Relaxed structures: RbK5As2

Films of RbK5As2 with (11-20) faces were cut to different thicknesses. Each has the bulk's composition, and bare surfaces. The in-plane lattice was held at the bulk's, and all atoms relaxed.

The (11-20) surface of RbK5As2 (P3m1), 5.8 Å film, relaxed in r2SCAN:
16
Lattice="10.3986 0 0 0 10.074 0 0 0 15.8873" pbc="T T F"
K 6.718 2.485 6.032
K 1.589 0.835 6.058
Rb 10.348 5.155 6.291
K 5.14 8.269 6.558
K 3.613 5.206 6.757
K 8.819 8.261 6.847
As 6.944 5.449 7.382
As 1.801 7.993 7.408
As 6.944 0.412 8.505
As 1.801 2.956 8.479
K 8.819 3.224 9.041
K 3.613 0.169 9.13
K 5.14 3.232 9.33
Rb 10.348 0.118 9.596
K 1.589 5.872 9.829
K 6.718 7.522 9.855

The (11-20) surface of RbK5As2 (P3m1), 5.8 Å film, relaxed in PBEsol:
16
Lattice="10.3241 0 0 0 10.0018 0 0 0 15.8873" pbc="T T F"
K 6.697 2.449 6.048
K 1.599 0.848 6.073
Rb 10.26 5.101 6.314
K 5.092 8.227 6.56
K 3.585 5.145 6.741
K 8.751 8.227 6.822
As 6.889 5.413 7.367
As 1.777 7.932 7.391
As 6.889 0.412 8.52
As 1.777 2.931 8.496
K 3.585 0.144 9.146
K 8.751 3.226 9.065
K 5.092 3.226 9.327
Rb 10.26 0.1 9.574
K 1.599 5.849 9.815
K 6.697 7.45 9.84

The (11-20) surface of RbK5As2 (P3m1), 8.7 Å film, relaxed in r2SCAN:
24
Lattice="10.3986 0 0 0 10.074 0 0 0 18.7745" pbc="T T F"
Rb 9.976 5.698 5.087
K 4.781 7.702 5.325
K 1.93 1.17 6.36
K 7.061 2.167 6.408
As 1.745 8.036 6.637
As 6.887 5.393 6.682
K 3.432 5.008 6.97
K 8.632 8.352 7.045
Rb 0.338 0.013 9.387
As 7.28 0.434 9.387
As 2.168 2.973 9.387
K 5.534 3.39 9.387
K 9.065 3.68 9.387
K 1.169 6.319 9.387
K 6.182 7.142 9.387
K 3.894 9.885 9.387
K 8.632 8.352 11.73
K 3.432 5.008 11.805
As 6.887 5.393 12.092
As 1.745 8.036 12.137
K 1.93 1.17 12.414
K 7.061 2.167 12.366
K 4.781 7.702 13.449
Rb 9.976 5.698 13.687

The (11-20) surface of RbK5As2 (P3m1), 8.7 Å film, relaxed in PBEsol:
24
Lattice="10.3241 0 0 0 10.0018 0 0 0 18.7745" pbc="T T F"
Rb 9.938 5.576 5.227
K 4.753 7.705 5.405
K 1.922 1.171 6.364
K 7.001 2.154 6.404
As 6.847 5.364 6.726
As 1.728 7.976 6.694
K 3.411 4.956 6.992
K 8.561 8.356 7.009
Rb 0.317 0.036 9.387
As 7.224 0.434 9.387
As 2.133 2.949 9.387
K 5.466 3.322 9.387
K 8.997 3.614 9.387
K 1.113 6.262 9.387
K 6.19 7.092 9.387
K 3.865 9.798 9.387
K 3.411 4.956 11.783
K 8.561 8.356 11.766
As 6.847 5.364 12.049
As 1.728 7.976 12.08
K 1.922 1.171 12.411
K 7.001 2.154 12.37
K 4.753 7.705 13.369
Rb 9.938 5.576 13.547

The (11-20) surface of RbK5As2 (P3m1), 11.5 Å film, relaxed in r2SCAN:
32
Lattice="10.3986 0 0 0 10.074 0 0 0 21.6618" pbc="T T F"
Rb 10.143 5.438 5.601
K 6.583 2.212 6.057
K 1.589 1.173 6.225
K 5.046 8.158 6.306
K 3.454 5.11 6.636
K 8.687 8.393 6.703
As 6.886 5.337 6.825
As 1.712 8.113 6.795
K 8.938 3.288 8.706
As 6.945 0.3 8.846
As 1.882 3.065 9.055
K 3.624 10.054 9.102
K 5.245 3.42 9.289
K 1.805 6.45 9.542
Rb 0.008 9.877 9.533
K 7.002 6.92 9.676
K 7.002 1.883 11.986
K 1.805 1.413 12.12
Rb 0.008 4.84 12.128
K 5.245 8.457 12.372
K 3.624 5.017 12.56
As 1.882 8.102 12.606
As 6.945 5.337 12.816
K 8.938 8.325 12.956
As 6.886 0.3 14.837
As 1.712 3.076 14.867
K 3.454 0.073 15.026
K 8.687 3.356 14.959
K 5.046 3.121 15.356
K 1.589 6.21 15.436
K 6.583 7.249 15.605
Rb 10.143 0.401 16.061

The (11-20) surface of RbK5As2 (P3m1), 11.5 Å film, relaxed in PBEsol:
32
Lattice="10.3241 0 0 0 10.0018 0 0 0 21.6618" pbc="T T F"
Rb 10.024 5.416 5.59
K 6.562 2.211 6.052
K 1.591 1.159 6.271
K 4.984 8.102 6.309
K 3.41 5.037 6.643
K 8.616 8.378 6.713
As 6.824 5.317 6.838
As 1.678 8.037 6.811
K 8.904 3.278 8.69
As 6.91 0.329 8.83
As 1.882 3.015 9.09
K 3.628 9.964 9.125
K 5.207 3.382 9.262
K 1.798 6.389 9.534
Rb 10.321 9.799 9.537
K 6.964 6.871 9.678
K 6.964 1.87 11.984
K 1.798 1.388 12.127
Rb 10.321 4.798 12.125
K 5.207 8.383 12.399
K 3.628 4.963 12.536
As 1.882 8.015 12.572
As 6.91 5.33 12.831
K 8.904 8.278 12.972
As 6.824 0.316 14.823
As 1.678 3.036 14.851
K 8.616 3.377 14.949
K 3.41 0.036 15.019
K 4.984 3.101 15.353
K 1.591 6.16 15.39
K 6.562 7.212 15.609
Rb 10.024 0.416 16.071

The (11-20) surface of RbK5As2 (P3m1), 14.4 Å film, relaxed in r2SCAN:
40
Lattice="10.3986 0 0 0 10.074 0 0 0 24.549" pbc="T T F"
Rb 9.933 5.734 5.053
K 4.764 7.737 5.385
K 1.457 1.261 6.317
K 6.616 2.069 6.381
As 6.836 5.309 6.627
As 1.678 8.125 6.594
K 3.391 4.99 6.919
K 8.601 8.347 7.059
K 8.921 3.678 8.878
K 3.692 9.861 8.914
As 7.045 0.246 9.34
As 1.961 3.117 9.304
K 1.432 6.525 9.407
K 6.424 6.905 9.442
K 5.385 3.274 9.641
Rb 0.179 0.081 9.657
K 2.51 1.529 12.275
K 7.56 1.84 12.275
Rb 0.156 4.534 12.275
As 7.05 5.157 12.275
K 3.674 5.329 12.275
K 8.84 8.054 12.275
As 1.939 8.263 12.275
K 5.312 8.9 12.275
Rb 0.179 0.081 14.892
K 5.385 3.274 14.908
K 1.432 6.525 15.142
K 6.424 6.905 15.107
As 7.045 0.246 15.209
As 1.961 3.117 15.245
K 3.692 9.861 15.635
K 8.921 3.678 15.671
K 8.601 8.347 17.49
K 3.391 4.99 17.63
As 6.836 5.309 17.922
As 1.678 8.125 17.955
K 1.457 1.261 18.232
K 6.616 2.069 18.168
K 4.764 7.737 19.164
Rb 9.933 5.734 19.496

The (11-20) surface of RbK5As2 (P3m1), 14.4 Å film, relaxed in PBEsol:
40
Lattice="10.3241 0 0 0 10.0018 0 0 0 24.549" pbc="T T F"
Rb 9.888 5.656 5.14
K 4.751 7.717 5.451
K 1.441 1.242 6.321
K 6.576 2.066 6.385
As 1.673 8.055 6.641
As 6.802 5.287 6.667
K 3.379 4.922 6.943
K 8.548 8.328 7.065
K 8.878 3.642 8.852
K 3.68 9.8 8.891
As 6.989 0.252 9.345
As 1.934 3.087 9.32
K 1.417 6.476 9.429
K 6.395 6.857 9.457
Rb 0.157 0.101 9.695
K 5.33 3.235 9.675
K 2.493 1.524 12.275
K 7.502 1.815 12.275
Rb 0.111 4.457 12.275
As 6.972 5.113 12.275
K 3.638 5.316 12.275
K 8.773 7.963 12.275
As 1.886 8.21 12.275
K 5.233 8.858 12.275
Rb 0.157 0.101 14.854
K 5.33 3.235 14.874
K 1.417 6.476 15.12
K 6.395 6.857 15.092
As 6.989 0.252 15.204
As 1.934 3.087 15.229
K 8.878 3.642 15.697
K 3.68 9.8 15.658
K 8.548 8.328 17.484
K 3.379 4.922 17.606
As 6.802 5.287 17.882
As 1.673 8.055 17.908
K 1.441 1.242 18.228
K 6.576 2.066 18.164
K 4.751 7.717 19.098
Rb 9.888 5.656 19.409
